Relaxed surfaces of Cs2LiAlAs2 (Ibam)

Miller indices refer to the conventional cell with roughly a = 6.4 Å, b = 16.7 Å, c = 6.3 Å. A slab's termination, or an adsorbate's site, needn't be the most stable one. Unless it was free, the lattice is the bulk crystal's, which may come from another functional.

A (010) slab (6 Al, 12 As, 12 Cs and 6 Li atoms), relaxed in r2SCAN+rVV10 with the first 12 atoms held:
36
Lattice="6.3633 0 0 0 6.4602 0 0 0 38.8188" pbc="T T F"
Cs 0 1.774 16.494
Cs 3.182 4.686 16.494
As 3.182 1.429 18.078
As 0 5.032 18.078
Al 1.591 0 19.409
Al 4.772 0 19.409
Li 1.591 3.23 19.409
Li 4.772 3.23 19.409
As 0 1.429 20.741
As 3.182 5.032 20.741
Cs 3.182 1.774 22.324
Cs 0 4.686 22.324
Cs 0 1.497 8.162
Cs 3.182 4.963 8.162
As 3.182 1.792 9.781
As 0 4.668 9.781
Li 1.591 0 11.1
Li 4.772 0 11.1
Al 1.591 3.23 11.107
Al 4.772 3.23 11.107
As 0 1.801 12.437
As 3.182 4.659 12.437
Cs 3.182 1.454 14.023
Cs 0 5.006 14.023
Cs 0 1.454 24.796
Cs 3.182 5.006 24.796
As 3.182 1.801 26.381
As 0 4.659 26.381
Li 1.591 0 27.719
Li 4.772 0 27.719
Al 1.591 3.23 27.712
Al 4.772 3.23 27.712
As 0 1.792 29.038
As 3.182 4.668 29.038
Cs 3.182 1.497 30.657
Cs 0 4.963 30.657
